Relaxed structures from a DFT study of an adlayer of CO on Sc/Si-terminated ScSi(010) (axes c < a < b)

They can include metastable forms and reference structures, such as a clean host or a free molecule. Learned potentials proposed many of the starting structures, and made any amorphous part.

A slab (COSc32Si32), relaxed in rev-vdW-DF2 with the first 32 atoms held:
66
Lattice="10.8048 0 0 -0.896 10.7675 0 0 0 25" pbc="T T F"
Sc 0.619 0.673 6
Sc 6.022 0.673 6
Sc 3.096 3.365 6
Sc 8.499 3.365 6
Sc 0.171 6.057 6
Sc 5.574 6.057 6
Sc 2.648 8.749 6
Sc 8.051 8.749 6
Si 3.321 0.673 6.562
Si 8.723 0.673 6.562
Si 0.395 3.365 6.562
Si 5.798 3.365 6.562
Si 2.873 6.057 6.562
Si 8.275 6.057 6.562
Si -0.053 8.749 6.562
Si 5.35 8.749 6.562
Si 4.559 2.019 8.182
Si 9.961 2.019 8.182
Si 1.634 4.711 8.182
Si 7.036 4.711 8.182
Si 4.111 7.403 8.182
Si 9.514 7.403 8.182
Si 1.186 10.095 8.182
Si 6.588 10.095 8.182
Sc 1.858 2.019 8.744
Sc 7.26 2.019 8.744
Sc 4.335 4.711 8.744
Sc 9.738 4.711 8.744
Sc 1.41 7.403 8.744
Sc 6.812 7.403 8.744
Sc 3.887 10.095 8.744
Sc 9.289 10.095 8.744
Sc 9.965 2.071 10.947
Sc 4.059 7.394 10.947
Sc 9.533 7.385 10.909
Sc 6.562 10.119 10.896
Sc 4.58 1.999 10.962
Sc 1.617 4.727 10.958
Sc 7.035 4.663 10.956
Sc 1.233 10.1 10.956
Si 6.729 7.321 11.383
Si 9.364 10.184 11.383
Si 1.869 2.026 11.5
Si 4.329 4.699 11.5
Si 7.286 2.007 11.565
Si 9.712 4.725 11.56
Si 1.394 7.427 11.56
Si 3.901 10.07 11.565
Si 8.026 8.771 12.606
Si 0.632 0.67 13.16
Si 6.041 0.656 13.206
Si 3.102 3.36 13.178
Si 8.502 3.375 13.235
Si 5.577 6.044 13.16
Si 0.172 6.056 13.156
Si 2.639 8.745 13.235
Sc 3.317 0.676 13.617
Sc 0.41 3.355 13.61
Sc 5.795 3.368 13.617
Sc 2.884 6.043 13.61
Sc 8.757 0.44 13.684
Sc 5.585 8.733 13.684
Sc 8.275 6.395 13.774
Sc -0.39 8.72 13.774
C 7.948 8.843 14.479
O 8.906 7.962 15.093

A slab (COSc32Si32), relaxed in rev-vdW-DF2 with the first 32 atoms held:
66
Lattice="10.8048 0 0 -0.896 10.7675 0 0 0 25" pbc="T T F"
Sc 0.619 0.673 6
Sc 6.022 0.673 6
Sc 3.096 3.365 6
Sc 8.499 3.365 6
Sc 0.171 6.057 6
Sc 5.574 6.057 6
Sc 2.648 8.749 6
Sc 8.051 8.749 6
Si 3.321 0.673 6.562
Si 8.723 0.673 6.562
Si 0.395 3.365 6.562
Si 5.798 3.365 6.562
Si 2.873 6.057 6.562
Si 8.275 6.057 6.562
Si -0.053 8.749 6.562
Si 5.35 8.749 6.562
Si 4.559 2.019 8.182
Si 9.961 2.019 8.182
Si 1.634 4.711 8.182
Si 7.036 4.711 8.182
Si 4.111 7.403 8.182
Si 9.514 7.403 8.182
Si 1.186 10.095 8.182
Si 6.588 10.095 8.182
Sc 1.858 2.019 8.744
Sc 7.26 2.019 8.744
Sc 4.335 4.711 8.744
Sc 9.738 4.711 8.744
Sc 1.41 7.403 8.744
Sc 6.812 7.403 8.744
Sc 3.887 10.095 8.744
Sc 9.289 10.095 8.744
Sc 4.543 2.014 10.935
Sc 9.95 2.021 10.947
Sc 1.631 4.721 10.947
Sc 7.044 4.703 10.948
Sc 4.123 7.405 10.937
Sc 9.521 7.395 10.948
Sc 1.189 10.11 10.935
Sc 6.587 10.081 10.937
Si 1.846 2.029 11.513
Si 7.246 2.002 11.468
Si 4.336 4.71 11.501
Si 9.738 4.709 11.481
Si 1.424 7.417 11.468
Si 6.824 7.391 11.522
Si 3.887 10.094 11.491
Si 9.289 10.092 11.501
Si 6.018 0.671 13.147
Si 8.468 3.32 13.126
Si 0.212 6.09 13.127
Si 2.649 8.751 13.147
Si 0.612 0.686 13.155
Si 3.081 3.37 13.156
Si 5.582 6.052 13.165
Si 8.056 8.74 13.166
Sc 3.329 0.665 13.577
Sc 8.713 0.671 13.584
Sc 5.791 3.352 13.573
Sc 2.873 6.066 13.584
Sc -0.042 8.755 13.573
Sc 5.338 8.758 13.579
Sc 0.305 3.445 13.692
Sc 8.351 5.984 13.717
C 9.834 4.599 14.996
O 9.056 5.312 15.649

A slab (COSc32Si32), relaxed in rev-vdW-DF2 with the first 32 atoms held:
66
Lattice="10.8048 0 0 -0.896 10.7675 0 0 0 25" pbc="T T F"
Sc 0.619 0.673 6
Sc 6.022 0.673 6
Sc 3.096 3.365 6
Sc 8.499 3.365 6
Sc 0.171 6.057 6
Sc 5.574 6.057 6
Sc 2.648 8.749 6
Sc 8.051 8.749 6
Si 3.321 0.673 6.562
Si 8.723 0.673 6.562
Si 0.395 3.365 6.562
Si 5.798 3.365 6.562
Si 2.873 6.057 6.562
Si 8.275 6.057 6.562
Si -0.053 8.749 6.562
Si 5.35 8.749 6.562
Si 4.559 2.019 8.182
Si 9.961 2.019 8.182
Si 1.634 4.711 8.182
Si 7.036 4.711 8.182
Si 4.111 7.403 8.182
Si 9.514 7.403 8.182
Si 1.186 10.095 8.182
Si 6.588 10.095 8.182
Sc 1.858 2.019 8.744
Sc 7.26 2.019 8.744
Sc 4.335 4.711 8.744
Sc 9.738 4.711 8.744
Sc 1.41 7.403 8.744
Sc 6.812 7.403 8.744
Sc 3.887 10.095 8.744
Sc 9.289 10.095 8.744
Sc 4.555 2.015 10.921
Sc 9.959 2.018 10.941
Sc 1.624 4.717 10.928
Sc 7.035 4.71 10.942
Sc 4.11 7.401 10.941
Sc 9.513 7.403 10.939
Sc 1.183 10.093 10.945
Sc 6.594 10.086 10.928
Si 1.859 2.015 11.5
Si 7.249 2.016 11.503
Si 4.332 4.7 11.503
Si 9.725 4.708 11.498
Si 1.41 7.411 11.5
Si 6.81 7.391 11.498
Si 3.882 10.096 11.5
Si 9.297 10.096 11.5
Si 6.053 0.638 13.116
Si 3.057 3.394 13.115
Si 0.629 0.676 13.162
Si 8.486 3.361 13.159
Si 5.571 6.046 13.158
Si 0.163 6.062 13.156
Si 8.056 8.742 13.156
Si 2.65 8.76 13.163
Sc 8.727 0.665 13.581
Sc 0.382 3.373 13.578
Sc 2.864 6.061 13.582
Sc 8.269 6.051 13.587
Sc 5.357 8.737 13.578
Sc -0.051 8.752 13.588
Sc 3.377 0.736 13.715
Sc 5.721 3.285 13.683
C 4.635 2.127 15.182
O 3.924 1.355 15.798

A slab (COSc32Si32), relaxed in rev-vdW-DF2 with the first 32 atoms held:
66
Lattice="10.8048 0 0 -0.896 10.7675 0 0 0 25" pbc="T T F"
Sc 0.619 0.673 6
Sc 6.022 0.673 6
Sc 3.096 3.365 6
Sc 8.499 3.365 6
Sc 0.171 6.057 6
Sc 5.574 6.057 6
Sc 2.648 8.749 6
Sc 8.051 8.749 6
Si 3.321 0.673 6.562
Si 8.723 0.673 6.562
Si 0.395 3.365 6.562
Si 5.798 3.365 6.562
Si 2.873 6.057 6.562
Si 8.275 6.057 6.562
Si -0.053 8.749 6.562
Si 5.35 8.749 6.562
Si 4.559 2.019 8.182
Si 9.961 2.019 8.182
Si 1.634 4.711 8.182
Si 7.036 4.711 8.182
Si 4.111 7.403 8.182
Si 9.514 7.403 8.182
Si 1.186 10.095 8.182
Si 6.588 10.095 8.182
Sc 1.858 2.019 8.744
Sc 7.26 2.019 8.744
Sc 4.335 4.711 8.744
Sc 9.738 4.711 8.744
Sc 1.41 7.403 8.744
Sc 6.812 7.403 8.744
Sc 3.887 10.095 8.744
Sc 9.289 10.095 8.744
Sc 4.602 1.993 10.872
Sc 1.603 4.753 10.871
Sc 9.91 2.006 10.951
Sc 7.103 4.716 10.954
Sc 9.54 7.363 10.961
Sc 4.111 7.471 10.953
Sc 1.177 10.04 10.951
Sc 6.547 10.118 10.961
Si 1.79 1.941 11.432
Si 4.426 4.81 11.392
Si 6.825 7.416 11.493
Si 9.268 10.07 11.478
Si 7.245 2.045 11.573
Si 9.765 4.675 11.572
Si 1.436 7.389 11.572
Si 3.849 10.119 11.572
Si 3.117 3.397 12.598
Si 0.566 0.613 13.105
Si 5.596 6.08 13.14
Si 5.963 0.714 13.208
Si 8.522 3.359 13.246
Si 0.216 6.002 13.211
Si 8.048 8.746 13.167
Si 2.641 8.772 13.244
Sc 8.71 0.662 13.609
Sc 8.278 6.06 13.61
Sc -0.062 8.734 13.61
Sc 5.352 8.752 13.609
Sc 5.532 3.401 13.697
Sc 2.933 5.811 13.687
Sc 3.22 1.063 13.824
Sc 0.78 3.292 13.819
C 3.218 3.461 14.501
O 2.285 2.498 15.083

A slab (COSc32Si32), relaxed in rev-vdW-DF2 with the first 32 atoms held:
66
Lattice="10.8048 0 0 -0.896 10.7675 0 0 0 25" pbc="T T F"
Sc 0.619 0.673 6
Sc 6.022 0.673 6
Sc 3.096 3.365 6
Sc 8.499 3.365 6
Sc 0.171 6.057 6
Sc 5.574 6.057 6
Sc 2.648 8.749 6
Sc 8.051 8.749 6
Si 3.321 0.673 6.562
Si 8.723 0.673 6.562
Si 0.395 3.365 6.562
Si 5.798 3.365 6.562
Si 2.873 6.057 6.562
Si 8.275 6.057 6.562
Si -0.053 8.749 6.562
Si 5.35 8.749 6.562
Si 4.559 2.019 8.182
Si 9.961 2.019 8.182
Si 1.634 4.711 8.182
Si 7.036 4.711 8.182
Si 4.111 7.403 8.182
Si 9.514 7.403 8.182
Si 1.186 10.095 8.182
Si 6.588 10.095 8.182
Sc 1.858 2.019 8.744
Sc 7.26 2.019 8.744
Sc 4.335 4.711 8.744
Sc 9.738 4.711 8.744
Sc 1.41 7.403 8.744
Sc 6.812 7.403 8.744
Sc 3.887 10.095 8.744
Sc 9.289 10.095 8.744
Sc 4.559 1.95 10.946
Sc 7.065 4.672 10.879
Sc 4.079 7.414 10.878
Sc 6.599 10.15 10.949
Sc 9.938 2.061 10.961
Sc 1.571 4.71 10.957
Sc 9.559 7.419 10.951
Sc 1.228 10.072 10.961
Si 4.25 4.617 11.388
Si 6.861 7.483 11.439
Si 1.846 2.011 11.492
Si 9.311 10.125 11.476
Si 7.239 2.034 11.561
Si 9.71 4.751 11.575
Si 1.428 7.38 11.571
Si 3.927 10.068 11.561
Si 5.579 5.986 12.639
Si 3.069 3.346 13.139
Si 8.105 8.822 13.105
Si 6.032 0.643 13.232
Si 0.624 0.68 13.167
Si 8.458 3.42 13.223
Si 2.708 8.712 13.194
Si 0.161 6.065 13.25
Sc 3.32 0.669 13.601
Sc 8.733 0.696 13.608
Sc 0.39 3.363 13.613
Sc 5.735 3.507 13.634
Sc -0.036 8.767 13.603
Sc 3.184 6.041 13.748
Sc 7.998 6.167 13.779
Sc 5.441 8.391 13.802
C 5.289 6.16 14.542
O 6.42 6.843 15.068

A slab (C4O4Sc32Si32), relaxed in rev-vdW-DF2 with the first 32 atoms held:
72
Lattice="10.8048 0 0 -0.896 10.7675 0 0 0 25" pbc="T T F"
Sc 0.619 0.673 6
Sc 6.022 0.673 6
Sc 3.096 3.365 6
Sc 8.499 3.365 6
Sc 0.171 6.057 6
Sc 5.574 6.057 6
Sc 2.648 8.749 6
Sc 8.051 8.749 6
Si 3.321 0.673 6.562
Si 8.723 0.673 6.562
Si 0.395 3.365 6.562
Si 5.798 3.365 6.562
Si 2.873 6.057 6.562
Si 8.275 6.057 6.562
Si -0.053 8.749 6.562
Si 5.35 8.749 6.562
Si 4.559 2.019 8.182
Si 9.961 2.019 8.182
Si 1.634 4.711 8.182
Si 7.036 4.711 8.182
Si 4.111 7.403 8.182
Si 9.514 7.403 8.182
Si 1.186 10.095 8.182
Si 6.588 10.095 8.182
Sc 1.858 2.019 8.744
Sc 7.26 2.019 8.744
Sc 4.335 4.711 8.744
Sc 9.738 4.711 8.744
Sc 1.41 7.403 8.744
Sc 6.812 7.403 8.744
Sc 3.887 10.095 8.744
Sc 9.289 10.095 8.744
Sc 4.554 2.023 10.956
Sc 9.966 2.014 10.95
Sc 1.639 4.706 10.95
Sc 7.032 4.715 10.956
Sc 4.116 7.398 10.95
Sc 9.509 7.407 10.956
Sc 1.181 10.099 10.956
Sc 6.593 10.09 10.95
Si 7.263 2.016 11.427
Si 9.74 4.708 11.427
Si 1.413 7.4 11.427
Si 3.89 10.092 11.427
Si 1.859 2.017 11.542
Si 4.337 4.709 11.542
Si 6.814 7.401 11.542
Si 9.291 10.093 11.542
Si 6.029 0.666 13.032
Si 8.506 3.358 13.032
Si 0.179 6.05 13.032
Si 2.656 8.742 13.032
Si 0.608 0.684 13.174
Si 3.085 3.376 13.174
Si 5.562 6.067 13.174
Si 8.039 8.759 13.174
Sc 3.389 0.61 13.712
Sc 8.632 0.756 13.711
Sc 5.866 3.302 13.712
Sc 0.305 3.448 13.711
Sc 8.343 5.994 13.712
Sc 2.782 6.14 13.711
Sc 0.016 8.686 13.712
Sc 5.259 8.832 13.711
C 7.356 1.931 15.004
C 9.832 4.622 15.004
C 1.506 7.315 15.004
C 3.983 10.007 15.004
O 6.578 2.647 15.636
O 9.054 5.338 15.635
O 0.728 8.031 15.636
O 3.205 10.722 15.636

A slab (C4O4Sc32Si32), relaxed in rev-vdW-DF2 with the first 32 atoms held:
72
Lattice="10.8048 0 0 -0.896 10.7675 0 0 0 25" pbc="T T F"
Sc 0.619 0.673 6
Sc 6.022 0.673 6
Sc 3.096 3.365 6
Sc 8.499 3.365 6
Sc 0.171 6.057 6
Sc 5.574 6.057 6
Sc 2.648 8.749 6
Sc 8.051 8.749 6
Si 3.321 0.673 6.562
Si 8.723 0.673 6.562
Si 0.395 3.365 6.562
Si 5.798 3.365 6.562
Si 2.873 6.057 6.562
Si 8.275 6.057 6.562
Si -0.053 8.749 6.562
Si 5.35 8.749 6.562
Si 4.559 2.019 8.182
Si 9.961 2.019 8.182
Si 1.634 4.711 8.182
Si 7.036 4.711 8.182
Si 4.111 7.403 8.182
Si 9.514 7.403 8.182
Si 1.186 10.095 8.182
Si 6.588 10.095 8.182
Sc 1.858 2.019 8.744
Sc 7.26 2.019 8.744
Sc 4.335 4.711 8.744
Sc 9.738 4.711 8.744
Sc 1.41 7.403 8.744
Sc 6.812 7.403 8.744
Sc 3.887 10.095 8.744
Sc 9.289 10.095 8.744
Sc 4.555 2.023 10.956
Sc 9.967 2.014 10.95
Sc 1.64 4.706 10.95
Sc 7.033 4.715 10.956
Sc 4.117 7.398 10.95
Sc 9.51 7.407 10.956
Sc 1.182 10.099 10.956
Sc 6.594 10.09 10.95
Si 7.264 2.017 11.427
Si 9.741 4.708 11.427
Si 1.413 7.4 11.427
Si 3.891 10.092 11.427
Si 1.86 2.017 11.542
Si 4.338 4.709 11.542
Si 6.815 7.401 11.542
Si 9.292 10.093 11.542
Si 6.03 0.666 13.032
Si 8.508 3.358 13.032
Si 0.18 6.05 13.032
Si 2.657 8.742 13.032
Si 0.609 0.684 13.174
Si 3.086 3.375 13.174
Si 5.563 6.067 13.174
Si 8.04 8.759 13.174
Sc 3.39 0.61 13.712
Sc 8.633 0.756 13.711
Sc 5.867 3.302 13.712
Sc 0.306 3.448 13.711
Sc 8.344 5.994 13.712
Sc 2.783 6.14 13.711
Sc 0.017 8.686 13.712
Sc 5.26 8.832 13.711
C 7.358 1.931 15.005
C 9.837 4.625 15.005
C 1.508 7.315 15.005
C 3.986 10.008 15.005
O 6.58 2.647 15.636
O 9.06 5.342 15.636
O 0.73 8.031 15.636
O 3.209 10.725 15.636

A slab (C4O4Sc32Si32), relaxed in rev-vdW-DF2 with the first 32 atoms held:
72
Lattice="10.8048 0 0 -0.896 10.7675 0 0 0 25" pbc="T T F"
Sc 0.619 0.673 6
Sc 6.022 0.673 6
Sc 3.096 3.365 6
Sc 8.499 3.365 6
Sc 0.171 6.057 6
Sc 5.574 6.057 6
Sc 2.648 8.749 6
Sc 8.051 8.749 6
Si 3.321 0.673 6.562
Si 8.723 0.673 6.562
Si 0.395 3.365 6.562
Si 5.798 3.365 6.562
Si 2.873 6.057 6.562
Si 8.275 6.057 6.562
Si -0.053 8.749 6.562
Si 5.35 8.749 6.562
Si 4.559 2.019 8.182
Si 9.961 2.019 8.182
Si 1.634 4.711 8.182
Si 7.036 4.711 8.182
Si 4.111 7.403 8.182
Si 9.514 7.403 8.182
Si 1.186 10.095 8.182
Si 6.588 10.095 8.182
Sc 1.858 2.019 8.744
Sc 7.26 2.019 8.744
Sc 4.335 4.711 8.744
Sc 9.738 4.711 8.744
Sc 1.41 7.403 8.744
Sc 6.812 7.403 8.744
Sc 3.887 10.095 8.744
Sc 9.289 10.095 8.744
Sc 4.611 1.972 10.986
Sc 9.906 2.071 10.957
Sc 7.088 4.663 10.986
Sc 1.578 4.762 10.956
Sc 9.565 7.355 10.986
Sc 4.055 7.454 10.957
Sc 1.238 10.047 10.986
Sc 6.532 10.146 10.956
Si 1.85 2.026 11.326
Si 4.327 4.718 11.326
Si 6.804 7.41 11.326
Si 9.282 10.102 11.326
Si 7.264 2.016 11.671
Si 9.741 4.708 11.671
Si 1.413 7.4 11.672
Si 3.89 10.092 11.671
Si 0.603 0.687 12.734
Si 3.08 3.38 12.734
Si 5.558 6.071 12.734
Si 8.035 8.763 12.734
Si 6.007 0.687 13.293
Si 8.484 3.379 13.293
Si 0.156 6.071 13.294
Si 2.633 8.763 13.294
Sc 8.922 0.488 13.862
Sc 0.595 3.18 13.863
Sc 3.074 5.872 13.865
Sc 5.55 8.566 13.862
Sc 2.973 0.993 14.211
Sc 5.45 3.684 14.21
Sc 7.927 6.377 14.212
Sc -0.4 9.069 14.212
C 0.494 0.792 14.626
C 2.971 3.483 14.626
C 5.447 6.173 14.627
C 7.925 8.867 14.626
O 3.899 2.627 15.274
O 6.376 5.318 15.274
O 8.852 8.011 15.275
O 0.527 10.704 15.274

A slab (C5O5Sc32Si32), relaxed in rev-vdW-DF2 with the first 32 atoms held:
74
Lattice="10.8048 0 0 -0.896 10.7675 0 0 0 25" pbc="T T F"
Sc 0.619 0.673 6
Sc 6.022 0.673 6
Sc 3.096 3.365 6
Sc 8.499 3.365 6
Sc 0.171 6.057 6
Sc 5.574 6.057 6
Sc 2.648 8.749 6
Sc 8.051 8.749 6
Si 3.321 0.673 6.562
Si 8.723 0.673 6.562
Si 0.395 3.365 6.562
Si 5.798 3.365 6.562
Si 2.873 6.057 6.562
Si 8.275 6.057 6.562
Si -0.053 8.749 6.562
Si 5.35 8.749 6.562
Si 4.559 2.019 8.182
Si 9.961 2.019 8.182
Si 1.634 4.711 8.182
Si 7.036 4.711 8.182
Si 4.111 7.403 8.182
Si 9.514 7.403 8.182
Si 1.186 10.095 8.182
Si 6.588 10.095 8.182
Sc 1.858 2.019 8.744
Sc 7.26 2.019 8.744
Sc 4.335 4.711 8.744
Sc 9.738 4.711 8.744
Sc 1.41 7.403 8.744
Sc 6.812 7.403 8.744
Sc 3.887 10.095 8.744
Sc 9.289 10.095 8.744
Sc 4.554 2.022 10.955
Sc 9.967 2.014 10.951
Sc 1.645 4.705 10.957
Sc 7.033 4.715 10.955
Sc 4.118 7.392 10.957
Sc 9.513 7.406 10.954
Sc 1.183 10.095 10.954
Sc 6.594 10.089 10.951
Si 7.263 2.017 11.428
Si 9.744 4.709 11.429
Si 1.416 7.397 11.426
Si 3.89 10.088 11.429
Si 1.859 2.017 11.532
Si 6.814 7.402 11.532
Si 9.292 10.093 11.54
Si 4.339 4.708 11.555
Si 6.029 0.665 13.032
Si 8.508 3.358 13.032
Si 0.188 6.05 13.03
Si 2.657 8.732 13.03
Si 0.609 0.686 13.171
Si 3.078 3.359 13.167
Si 5.579 6.076 13.167
Si 8.037 8.758 13.171
Sc 3.388 0.606 13.711
Sc 8.633 0.755 13.714
Sc 5.869 3.3 13.714
Sc 0.309 3.449 13.719
Sc 8.348 5.995 13.711
Sc 0.001 8.699 13.702
Sc 5.259 8.829 13.719
Sc 2.804 6.119 13.798
C 7.354 1.929 15.007
C 9.852 4.641 15.013
C 1.483 7.33 15.017
C 3.971 9.991 15.013
O 6.576 2.645 15.639
O 9.077 5.362 15.639
O 0.707 8.043 15.643
O 3.188 10.703 15.639
C 3.656 5.338 15.761
O 4.034 4.99 16.787

A slab (C5O5Sc32Si32), relaxed in rev-vdW-DF2 with the first 32 atoms held:
74
Lattice="10.8048 0 0 -0.896 10.7675 0 0 0 25" pbc="T T F"
Sc 0.619 0.673 6
Sc 6.022 0.673 6
Sc 3.096 3.365 6
Sc 8.499 3.365 6
Sc 0.171 6.057 6
Sc 5.574 6.057 6
Sc 2.648 8.749 6
Sc 8.051 8.749 6
Si 3.321 0.673 6.562
Si 8.723 0.673 6.562
Si 0.395 3.365 6.562
Si 5.798 3.365 6.562
Si 2.873 6.057 6.562
Si 8.275 6.057 6.562
Si -0.053 8.749 6.562
Si 5.35 8.749 6.562
Si 4.559 2.019 8.182
Si 9.961 2.019 8.182
Si 1.634 4.711 8.182
Si 7.036 4.711 8.182
Si 4.111 7.403 8.182
Si 9.514 7.403 8.182
Si 1.186 10.095 8.182
Si 6.588 10.095 8.182
Sc 1.858 2.019 8.744
Sc 7.26 2.019 8.744
Sc 4.335 4.711 8.744
Sc 9.738 4.711 8.744
Sc 1.41 7.403 8.744
Sc 6.812 7.403 8.744
Sc 3.887 10.095 8.744
Sc 9.289 10.095 8.744
Sc 4.558 2.023 10.954
Sc 9.969 2.009 10.957
Sc 1.639 4.707 10.951
Sc 7.033 4.712 10.954
Sc 4.117 7.399 10.951
Sc 9.509 7.406 10.955
Sc 1.183 10.1 10.955
Sc 6.599 10.089 10.957
Si 7.267 2.014 11.426
Si 9.74 4.705 11.429
Si 1.413 7.401 11.429
Si 3.894 10.093 11.429
Si 1.86 2.019 11.532
Si 4.337 4.71 11.54
Si 6.813 7.402 11.533
Si 9.293 10.092 11.555
Si 6.039 0.667 13.029
Si 8.507 3.35 13.031
Si 0.179 6.049 13.031
Si 2.658 8.743 13.033
Si 0.624 0.693 13.167
Si 3.083 3.375 13.171
Si 5.563 6.07 13.171
Si 8.033 8.744 13.167
Sc 3.394 0.612 13.711
Sc 5.851 3.317 13.701
Sc 0.305 3.446 13.719
Sc 8.343 5.99 13.711
Sc 2.783 6.139 13.714
Sc 0.018 8.684 13.715
Sc 5.264 8.835 13.719
Sc 8.654 0.736 13.797
C 7.326 1.94 15.015
C 9.826 4.614 15.013
C 1.498 7.308 15.008
C 4.007 10.032 15.013
O 6.548 2.651 15.642
O 9.044 5.328 15.639
O 0.719 8.023 15.639
O 3.234 10.755 15.639
C 8.613 10.746 15.768
O 8.991 10.415 16.8

A slab (C5O5Sc32Si32), relaxed in rev-vdW-DF2 with the first 32 atoms held:
74
Lattice="10.8048 0 0 -0.896 10.7675 0 0 0 25" pbc="T T F"
Sc 0.619 0.673 6
Sc 6.022 0.673 6
Sc 3.096 3.365 6
Sc 8.499 3.365 6
Sc 0.171 6.057 6
Sc 5.574 6.057 6
Sc 2.648 8.749 6
Sc 8.051 8.749 6
Si 3.321 0.673 6.562
Si 8.723 0.673 6.562
Si 0.395 3.365 6.562
Si 5.798 3.365 6.562
Si 2.873 6.057 6.562
Si 8.275 6.057 6.562
Si -0.053 8.749 6.562
Si 5.35 8.749 6.562
Si 4.559 2.019 8.182
Si 9.961 2.019 8.182
Si 1.634 4.711 8.182
Si 7.036 4.711 8.182
Si 4.111 7.403 8.182
Si 9.514 7.403 8.182
Si 1.186 10.095 8.182
Si 6.588 10.095 8.182
Sc 1.858 2.019 8.744
Sc 7.26 2.019 8.744
Sc 4.335 4.711 8.744
Sc 9.738 4.711 8.744
Sc 1.41 7.403 8.744
Sc 6.812 7.403 8.744
Sc 3.887 10.095 8.744
Sc 9.289 10.095 8.744
Sc 9.951 2.015 10.949
Sc 6.592 10.106 10.949
Sc 4.548 2.029 10.964
Sc 1.646 4.707 10.962
Sc 7.027 4.721 10.965
Sc 4.117 7.392 10.962
Sc 9.52 7.407 10.955
Sc 1.183 10.089 10.955
Si 7.252 2.028 11.435
Si 9.74 4.708 11.435
Si 1.422 7.392 11.432
Si 3.891 10.093 11.434
Si 1.847 2.002 11.506
Si 4.338 4.709 11.546
Si 6.829 7.416 11.506
Si 9.291 10.094 11.536
Si 6.022 0.687 13.041
Si 8.486 3.365 13.042
Si 0.198 6.054 13.043
Si 2.655 8.724 13.042
Si 3.061 3.342 13.145
Si 5.595 6.096 13.145
Si 0.609 0.69 13.164
Si 8.035 8.758 13.164
Sc 3.381 0.601 13.717
Sc 8.65 0.741 13.692
Sc 0.293 3.442 13.706
Sc 8.353 6.003 13.718
Sc -0.009 8.71 13.699
Sc 5.266 8.845 13.706
Sc 5.813 3.352 13.836
Sc 2.831 6.098 13.845
C 9.854 4.647 15.012
C 1.487 7.342 15.005
C 3.966 9.989 15.011
C 7.402 1.881 15.059
C 4.486 4.575 15.125
O 9.088 5.37 15.646
O 0.707 8.063 15.623
O 3.183 10.693 15.646
O 6.675 2.548 15.765
O 3.773 5.232 15.821

A slab (C6O6Sc32Si32), relaxed in rev-vdW-DF2 with the first 32 atoms held:
76
Lattice="10.8048 0 0 -0.896 10.7675 0 0 0 25" pbc="T T F"
Sc 0.619 0.673 6
Sc 6.022 0.673 6
Sc 3.096 3.365 6
Sc 8.499 3.365 6
Sc 0.171 6.057 6
Sc 5.574 6.057 6
Sc 2.648 8.749 6
Sc 8.051 8.749 6
Si 3.321 0.673 6.562
Si 8.723 0.673 6.562
Si 0.395 3.365 6.562
Si 5.798 3.365 6.562
Si 2.873 6.057 6.562
Si 8.275 6.057 6.562
Si -0.053 8.749 6.562
Si 5.35 8.749 6.562
Si 4.559 2.019 8.182
Si 9.961 2.019 8.182
Si 1.634 4.711 8.182
Si 7.036 4.711 8.182
Si 4.111 7.403 8.182
Si 9.514 7.403 8.182
Si 1.186 10.095 8.182
Si 6.588 10.095 8.182
Sc 1.858 2.019 8.744
Sc 7.26 2.019 8.744
Sc 4.335 4.711 8.744
Sc 9.738 4.711 8.744
Sc 1.41 7.403 8.744
Sc 6.812 7.403 8.744
Sc 3.887 10.095 8.744
Sc 9.289 10.095 8.744
Sc 4.57 2.013 10.959
Sc 9.958 2.022 10.954
Sc 1.634 4.715 10.954
Sc 7.049 4.699 10.962
Sc 4.111 7.403 10.953
Sc 9.521 7.392 10.958
Sc 1.191 10.09 10.951
Sc 6.585 10.095 10.954
Si 1.865 2.019 11.431
Si 4.343 4.705 11.428
Si 6.819 7.395 11.428
Si 9.29 10.087 11.431
Si 7.262 2.015 11.544
Si 9.741 4.71 11.544
Si 1.412 7.402 11.531
Si 3.888 10.092 11.531
Si 0.628 0.665 13.03
Si 3.114 3.359 13.034
Si 5.592 6.04 13.023
Si 8.058 8.732 13.034
Si 6.005 0.669 13.165
Si 8.495 3.369 13.156
Si 0.173 6.074 13.165
Si 2.636 8.761 13.168
Sc 8.792 0.606 13.714
Sc 3.231 0.753 13.722
Sc 0.468 3.302 13.714
Sc 2.931 6.009 13.702
Sc 5.402 8.694 13.702
Sc -0.14 8.831 13.722
Sc 5.738 3.434 13.806
Sc 8.201 6.111 13.806
C 1.942 1.919 15.015
C 4.46 4.691 15.027
C 6.842 7.28 15.027
C 9.396 10.019 15.015
O 1.162 2.635 15.641
O 3.693 5.418 15.646
O 6.054 7.985 15.646
O 8.617 10.736 15.641
C 6.656 2.694 15.753
C 9.016 5.26 15.753
O 7.086 2.381 16.77
O 9.366 4.859 16.771
